Relaxed structures from a DFT study of SiClI3 adsorbed on Si-terminated CoSi2(111)

They can include metastable forms and reference structures, such as a clean host or a free molecule. Learned potentials proposed many of the starting structures, and made any amorphous part.

A slab (ClCo36I3Si73), relaxed in rev-vdW-DF2 with the first 54 atoms held:
113
Lattice="11.3475 0 0 -5.6737 9.8272 0 0 0 30" pbc="T T F"
Si 0 2.184 6
Si 3.783 2.184 6
Si 7.565 2.184 6
Si -1.891 5.46 6
Si 1.891 5.46 6
Si 5.674 5.46 6
Si -3.782 8.735 6
Si 0 8.735 6
Si 3.783 8.735 6
Co 1.891 1.092 6.772
Co 5.674 1.092 6.772
Co 9.456 1.092 6.772
Co 0 4.368 6.772
Co 3.783 4.368 6.772
Co 7.565 4.368 6.772
Co -1.891 7.643 6.772
Co 1.891 7.643 6.772
Co 5.674 7.643 6.772
Si 0 0 7.544
Si 3.783 0 7.544
Si 7.565 0 7.544
Si -1.891 3.276 7.544
Si 1.891 3.276 7.544
Si 5.674 3.276 7.544
Si -3.783 6.552 7.544
Si 0 6.552 7.544
Si 3.783 6.552 7.544
Si 1.891 1.092 9.088
Si 5.674 1.092 9.088
Si 9.456 1.092 9.088
Si 0 4.368 9.088
Si 3.783 4.368 9.088
Si 7.565 4.368 9.088
Si -1.891 7.643 9.088
Si 1.891 7.643 9.088
Si 5.674 7.643 9.088
Co 0 0 9.861
Co 3.783 0 9.861
Co 7.565 0 9.861
Co -1.891 3.276 9.861
Co 1.891 3.276 9.861
Co 5.674 3.276 9.861
Co -3.783 6.552 9.861
Co 0 6.552 9.861
Co 3.783 6.552 9.861
Si 0 2.184 10.633
Si 3.783 2.184 10.633
Si 7.565 2.184 10.633
Si -1.891 5.46 10.633
Si 1.891 5.46 10.633
Si 5.674 5.46 10.633
Si -3.782 8.735 10.633
Si 0 8.735 10.633
Si 3.783 8.735 10.633
Si -1.856 3.255 12.193
Si 1.928 3.254 12.194
Si 5.713 3.253 12.193
Si -3.745 6.532 12.193
Si 0.037 6.532 12.193
Si 3.819 6.529 12.194
Si -5.639 9.807 12.193
Si -1.855 9.81 12.193
Si 1.925 9.804 12.193
Co 0.031 2.166 12.937
Co 3.818 2.168 12.939
Co 7.599 2.161 12.938
Co -1.856 5.442 12.937
Co 1.924 5.438 12.937
Co 5.709 5.438 12.936
Co -3.749 8.72 12.936
Co 0.029 8.717 12.938
Co 3.812 8.715 12.936
Si 1.919 1.078 13.709
Si 5.702 1.076 13.718
Si 9.485 1.074 13.716
Si 0.028 4.352 13.715
Si 3.811 4.353 13.716
Si 7.595 4.351 13.708
Si -1.866 7.628 13.716
Si 1.917 7.626 13.708
Si 5.701 7.628 13.704
Si 0.03 2.169 15.256
Si 3.815 2.171 15.257
Si 7.597 2.162 15.257
Si -1.86 5.441 15.256
Si 1.918 5.442 15.257
Si 5.707 5.439 15.257
Si -3.752 8.723 15.257
Si 0.024 8.719 15.256
Si 3.807 8.716 15.256
Co 1.922 1.082 16.007
Co 5.702 1.076 16.023
Co 9.488 1.073 16.021
Co 7.597 4.346 16.005
Co 0.028 4.351 16.021
Co 3.81 4.356 16.021
Co -1.867 7.626 16.021
Co 1.912 7.627 16.006
Co 5.702 7.627 15.998
Si -1.869 3.262 16.703
Si 1.913 3.263 16.702
Si 5.698 3.265 16.699
Si -3.765 6.539 16.689
Si 0.022 6.539 16.702
Si 3.807 6.543 16.689
Si -5.649 9.81 16.688
Si -1.871 9.814 16.701
Si 1.915 9.812 16.701
I 6.433 5.425 19.956
I 3.441 8.09 19.953
I -4.1 9.349 19.954
Si 5.707 7.622 20.788
Cl 5.705 7.625 22.843

A slab (ClCo36I3Si73), relaxed in rev-vdW-DF2 with the first 54 atoms held:
113
Lattice="11.3475 0 0 -5.6737 9.8272 0 0 0 30" pbc="T T F"
Si 0 2.184 6
Si 3.783 2.184 6
Si 7.565 2.184 6
Si -1.891 5.46 6
Si 1.891 5.46 6
Si 5.674 5.46 6
Si -3.782 8.735 6
Si 0 8.735 6
Si 3.783 8.735 6
Co 1.891 1.092 6.772
Co 5.674 1.092 6.772
Co 9.456 1.092 6.772
Co 0 4.368 6.772
Co 3.783 4.368 6.772
Co 7.565 4.368 6.772
Co -1.891 7.643 6.772
Co 1.891 7.643 6.772
Co 5.674 7.643 6.772
Si 0 0 7.544
Si 3.783 0 7.544
Si 7.565 0 7.544
Si -1.891 3.276 7.544
Si 1.891 3.276 7.544
Si 5.674 3.276 7.544
Si -3.783 6.552 7.544
Si 0 6.552 7.544
Si 3.783 6.552 7.544
Si 1.891 1.092 9.088
Si 5.674 1.092 9.088
Si 9.456 1.092 9.088
Si 0 4.368 9.088
Si 3.783 4.368 9.088
Si 7.565 4.368 9.088
Si -1.891 7.643 9.088
Si 1.891 7.643 9.088
Si 5.674 7.643 9.088
Co 0 0 9.861
Co 3.783 0 9.861
Co 7.565 0 9.861
Co -1.891 3.276 9.861
Co 1.891 3.276 9.861
Co 5.674 3.276 9.861
Co -3.783 6.552 9.861
Co 0 6.552 9.861
Co 3.783 6.552 9.861
Si 0 2.184 10.633
Si 3.783 2.184 10.633
Si 7.565 2.184 10.633
Si -1.891 5.46 10.633
Si 1.891 5.46 10.633
Si 5.674 5.46 10.633
Si -3.782 8.735 10.633
Si 0 8.735 10.633
Si 3.783 8.735 10.633
Si -1.854 3.254 12.192
Si 1.927 3.257 12.193
Si 5.713 3.257 12.193
Si -3.747 6.527 12.193
Si 0.038 6.528 12.193
Si 3.819 6.53 12.193
Si -5.64 9.806 12.193
Si -1.855 9.806 12.194
Si 1.931 9.806 12.193
Co 0.031 2.166 12.936
Co 3.817 2.169 12.936
Co 7.602 2.167 12.937
Co -1.858 5.436 12.937
Co 1.926 5.441 12.94
Co 5.706 5.441 12.941
Co -3.753 8.713 12.936
Co 0.037 8.714 12.936
Co 3.816 8.715 12.94
Si 1.918 1.076 13.7
Si 5.703 1.076 13.7
Si 9.485 1.074 13.717
Si 0.029 4.352 13.717
Si 3.811 4.353 13.72
Si 7.592 4.352 13.718
Si -1.863 7.625 13.701
Si 1.921 7.626 13.719
Si 5.7 7.626 13.72
Si 0.027 2.169 15.253
Si 3.813 2.17 15.257
Si 7.599 2.168 15.254
Si -1.861 5.438 15.254
Si 1.923 5.442 15.259
Si 5.702 5.443 15.259
Si -3.755 8.716 15.257
Si 0.034 8.715 15.257
Si 3.813 8.717 15.259
Co 1.917 1.077 15.992
Co 5.705 1.077 15.992
Co 9.485 1.076 16.023
Co 0.028 4.351 16.023
Co 3.811 4.351 16.027
Co 7.593 4.351 16.024
Co -1.862 7.624 15.993
Co 1.921 7.626 16.024
Co 5.702 7.627 16.027
Si -1.868 3.262 16.707
Si 1.913 3.257 16.697
Si 5.698 3.257 16.697
Si -3.754 6.539 16.697
Si 0.019 6.54 16.697
Si 3.805 6.539 16.709
Si -5.647 9.818 16.697
Si -1.869 9.814 16.678
Si 1.911 9.816 16.697
I 0.149 8.664 19.946
I 3.808 2.302 19.965
I -3.859 8.65 19.965
Si -1.855 9.812 20.788
Cl -1.843 9.804 22.843

A slab (ClCo36I3Si73), relaxed in rev-vdW-DF2 with the first 54 atoms held:
113
Lattice="11.3475 0 0 -5.6737 9.8272 0 0 0 30" pbc="T T F"
Si 0 2.184 6
Si 3.783 2.184 6
Si 7.565 2.184 6
Si -1.891 5.46 6
Si 1.891 5.46 6
Si 5.674 5.46 6
Si -3.782 8.735 6
Si 0 8.735 6
Si 3.783 8.735 6
Co 1.891 1.092 6.772
Co 5.674 1.092 6.772
Co 9.456 1.092 6.772
Co 0 4.368 6.772
Co 3.783 4.368 6.772
Co 7.565 4.368 6.772
Co -1.891 7.643 6.772
Co 1.891 7.643 6.772
Co 5.674 7.643 6.772
Si 0 0 7.544
Si 3.783 0 7.544
Si 7.565 0 7.544
Si -1.891 3.276 7.544
Si 1.891 3.276 7.544
Si 5.674 3.276 7.544
Si -3.783 6.552 7.544
Si 0 6.552 7.544
Si 3.783 6.552 7.544
Si 1.891 1.092 9.088
Si 5.674 1.092 9.088
Si 9.456 1.092 9.088
Si 0 4.368 9.088
Si 3.783 4.368 9.088
Si 7.565 4.368 9.088
Si -1.891 7.643 9.088
Si 1.891 7.643 9.088
Si 5.674 7.643 9.088
Co 0 0 9.861
Co 3.783 0 9.861
Co 7.565 0 9.861
Co -1.891 3.276 9.861
Co 1.891 3.276 9.861
Co 5.674 3.276 9.861
Co -3.783 6.552 9.861
Co 0 6.552 9.861
Co 3.783 6.552 9.861
Si 0 2.184 10.633
Si 3.783 2.184 10.633
Si 7.565 2.184 10.633
Si -1.891 5.46 10.633
Si 1.891 5.46 10.633
Si 5.674 5.46 10.633
Si -3.782 8.735 10.633
Si 0 8.735 10.633
Si 3.783 8.735 10.633
Si -1.857 3.255 12.193
Si 1.927 3.253 12.193
Si 5.709 3.255 12.193
Si -3.746 6.533 12.193
Si 0.038 6.531 12.193
Si 3.822 6.529 12.193
Si -5.64 9.804 12.193
Si -1.856 9.805 12.193
Si 1.929 9.806 12.194
Co 0.03 2.162 12.936
Co 3.815 2.161 12.937
Co 7.595 2.165 12.938
Co -1.859 5.443 12.935
Co 1.928 5.44 12.935
Co 5.711 5.441 12.938
Co -3.753 8.719 12.938
Co 0.035 8.717 12.937
Co 3.815 8.712 12.939
Si 1.918 1.077 13.716
Si 5.701 1.075 13.716
Si 9.482 1.075 13.709
Si 0.028 4.352 13.703
Si 3.812 4.35 13.708
Si 7.595 4.351 13.716
Si -1.863 7.629 13.708
Si 1.918 7.626 13.716
Si 5.702 7.627 13.718
Si 0.026 2.163 15.256
Si 3.815 2.166 15.256
Si 7.593 2.165 15.257
Si -1.863 5.447 15.256
Si 1.926 5.441 15.256
Si 5.709 5.444 15.257
Si -3.756 8.722 15.256
Si 0.029 8.72 15.256
Si 3.811 8.714 15.257
Co 1.919 1.079 16.021
Co 5.702 1.075 16.021
Co 9.481 1.07 16.007
Co 7.598 4.349 16.021
Co 0.028 4.352 15.997
Co 3.818 4.351 16.006
Co -1.866 7.633 16.006
Co 1.916 7.625 16.021
Co 5.702 7.627 16.024
Si -1.863 3.263 16.688
Si 1.911 3.267 16.688
Si 5.697 3.263 16.703
Si -3.757 6.538 16.701
Si 0.02 6.534 16.689
Si 3.804 6.536 16.7
Si -5.652 9.817 16.701
Si -1.869 9.814 16.702
Si 1.914 9.814 16.703
I -0.717 2.169 19.96
I 2.291 4.817 19.958
I -1.501 6.103 19.955
Si 0.022 4.362 20.792
Cl 0.021 4.36 22.847

A slab (ClCo36I3Si73), relaxed in rev-vdW-DF2 with the first 54 atoms held:
113
Lattice="11.3475 0 0 -5.6737 9.8272 0 0 0 30" pbc="T T F"
Si 0 2.184 6
Si 3.783 2.184 6
Si 7.565 2.184 6
Si -1.891 5.46 6
Si 1.891 5.46 6
Si 5.674 5.46 6
Si -3.782 8.735 6
Si 0 8.735 6
Si 3.783 8.735 6
Co 1.891 1.092 6.772
Co 5.674 1.092 6.772
Co 9.456 1.092 6.772
Co 0 4.368 6.772
Co 3.783 4.368 6.772
Co 7.565 4.368 6.772
Co -1.891 7.643 6.772
Co 1.891 7.643 6.772
Co 5.674 7.643 6.772
Si 0 0 7.544
Si 3.783 0 7.544
Si 7.565 0 7.544
Si -1.891 3.276 7.544
Si 1.891 3.276 7.544
Si 5.674 3.276 7.544
Si -3.783 6.552 7.544
Si 0 6.552 7.544
Si 3.783 6.552 7.544
Si 1.891 1.092 9.088
Si 5.674 1.092 9.088
Si 9.456 1.092 9.088
Si 0 4.368 9.088
Si 3.783 4.368 9.088
Si 7.565 4.368 9.088
Si -1.891 7.643 9.088
Si 1.891 7.643 9.088
Si 5.674 7.643 9.088
Co 0 0 9.861
Co 3.783 0 9.861
Co 7.565 0 9.861
Co -1.891 3.276 9.861
Co 1.891 3.276 9.861
Co 5.674 3.276 9.861
Co -3.783 6.552 9.861
Co 0 6.552 9.861
Co 3.783 6.552 9.861
Si 0 2.184 10.633
Si 3.783 2.184 10.633
Si 7.565 2.184 10.633
Si -1.891 5.46 10.633
Si 1.891 5.46 10.633
Si 5.674 5.46 10.633
Si -3.782 8.735 10.633
Si 0 8.735 10.633
Si 3.783 8.735 10.633
Si -1.853 3.256 12.193
Si 1.929 3.256 12.193
Si 5.71 3.253 12.194
Si -3.748 6.531 12.194
Si 0.037 6.534 12.193
Si 3.816 6.529 12.193
Si -5.638 9.806 12.193
Si -1.854 9.805 12.194
Si 1.931 9.804 12.193
Co 0.036 2.166 12.937
Co 3.816 2.162 12.937
Co 7.6 2.162 12.936
Co -1.857 5.444 12.936
Co 1.92 5.441 12.938
Co 5.704 5.439 12.936
Co -3.751 8.718 12.937
Co 0.036 8.719 12.939
Co 3.817 8.712 12.938
Si 1.919 1.076 13.716
Si 5.702 1.077 13.716
Si 9.486 1.075 13.708
Si 0.026 4.352 13.716
Si 3.808 4.35 13.708
Si 7.593 4.352 13.704
Si -1.864 7.629 13.709
Si 1.92 7.627 13.718
Si 5.703 7.625 13.716
Si 0.032 2.165 15.256
Si 3.81 2.166 15.257
Si 7.599 2.163 15.257
Si -1.86 5.447 15.256
Si 1.916 5.443 15.256
Si 5.699 5.44 15.256
Si -3.752 8.72 15.257
Si 0.033 8.722 15.257
Si 3.815 8.713 15.257
Co 1.919 1.075 16.021
Co 5.702 1.08 16.021
Co 9.488 1.069 16.005
Co 0.025 4.35 16.021
Co 3.804 4.351 16.006
Co 7.593 4.351 15.998
Co -1.859 7.633 16.007
Co 1.92 7.627 16.023
Co 5.706 7.624 16.021
Si -1.873 3.262 16.689
Si 1.913 3.263 16.702
Si 5.699 3.267 16.689
Si -3.757 6.534 16.689
Si 0.021 6.538 16.701
Si 3.807 6.536 16.701
Si -5.651 9.813 16.703
Si -1.868 9.814 16.702
Si 1.916 9.816 16.7
I 8.331 2.15 19.955
I 5.333 4.81 19.956
I -2.212 6.077 19.958
Si 7.6 4.345 20.789
Cl 7.6 4.344 22.844

A slab (ClCo36I3Si73), relaxed in rev-vdW-DF2 with the first 54 atoms held:
113
Lattice="11.3475 0 0 -5.6737 9.8272 0 0 0 30" pbc="T T F"
Si 0 2.184 6
Si 3.783 2.184 6
Si 7.565 2.184 6
Si -1.891 5.46 6
Si 1.891 5.46 6
Si 5.674 5.46 6
Si -3.782 8.735 6
Si 0 8.735 6
Si 3.783 8.735 6
Co 1.891 1.092 6.772
Co 5.674 1.092 6.772
Co 9.456 1.092 6.772
Co 0 4.368 6.772
Co 3.783 4.368 6.772
Co 7.565 4.368 6.772
Co -1.891 7.643 6.772
Co 1.891 7.643 6.772
Co 5.674 7.643 6.772
Si 0 0 7.544
Si 3.783 0 7.544
Si 7.565 0 7.544
Si -1.891 3.276 7.544
Si 1.891 3.276 7.544
Si 5.674 3.276 7.544
Si -3.783 6.552 7.544
Si 0 6.552 7.544
Si 3.783 6.552 7.544
Si 1.891 1.092 9.088
Si 5.674 1.092 9.088
Si 9.456 1.092 9.088
Si 0 4.368 9.088
Si 3.783 4.368 9.088
Si 7.565 4.368 9.088
Si -1.891 7.643 9.088
Si 1.891 7.643 9.088
Si 5.674 7.643 9.088
Co 0 0 9.861
Co 3.783 0 9.861
Co 7.565 0 9.861
Co -1.891 3.276 9.861
Co 1.891 3.276 9.861
Co 5.674 3.276 9.861
Co -3.783 6.552 9.861
Co 0 6.552 9.861
Co 3.783 6.552 9.861
Si 0 2.184 10.633
Si 3.783 2.184 10.633
Si 7.565 2.184 10.633
Si -1.891 5.46 10.633
Si 1.891 5.46 10.633
Si 5.674 5.46 10.633
Si -3.782 8.735 10.633
Si 0 8.735 10.633
Si 3.783 8.735 10.633
Si -1.856 3.255 12.193
Si 1.928 3.255 12.193
Si 5.709 3.254 12.193
Si -3.747 6.531 12.193
Si 0.036 6.531 12.193
Si 3.818 6.53 12.194
Si -5.638 9.807 12.194
Si -1.854 9.807 12.193
Si 1.927 9.807 12.193
Co 0.033 2.166 12.937
Co 3.816 2.164 12.939
Co 7.597 2.165 12.938
Co -1.858 5.44 12.936
Co 1.923 5.44 12.937
Co 5.706 5.439 12.938
Co -3.748 8.717 12.938
Co 0.033 8.717 12.938
Co 3.814 8.717 12.937
Si 1.918 1.076 13.712
Si 5.701 1.076 13.716
Si 9.484 1.076 13.711
Si 0.027 4.352 13.713
Si 3.809 4.352 13.712
Si 7.593 4.352 13.711
Si -1.864 7.627 13.711
Si 1.919 7.627 13.712
Si 5.701 7.627 13.709
Si 0.029 2.168 15.255
Si 3.811 2.166 15.257
Si 7.593 2.167 15.256
Si -1.861 5.442 15.254
Si 1.918 5.442 15.255
Si 5.702 5.441 15.258
Si -3.752 8.719 15.259
Si 0.03 8.719 15.256
Si 3.81 8.72 15.258
Co 1.917 1.078 16.014
Co 5.701 1.076 16.021
Co 9.483 1.078 16.011
Co 0.027 4.352 16.017
Co 3.808 4.351 16.012
Co 7.594 4.351 16.012
Co -1.862 7.626 16.01
Co 1.917 7.626 16.012
Co 5.701 7.627 16.006
Si -1.869 3.264 16.699
Si 1.911 3.264 16.699
Si 5.696 3.264 16.697
Si -3.762 6.54 16.693
Si 0.022 6.538 16.699
Si 3.805 6.54 16.693
Si -5.653 9.812 16.693
Si -1.87 9.813 16.696
Si 1.914 9.814 16.698
I 5.647 5.301 19.981
I -3.604 8.725 19.983
I 3.73 8.825 19.982
Si 5.707 7.617 20.8
Cl 5.709 7.618 22.855
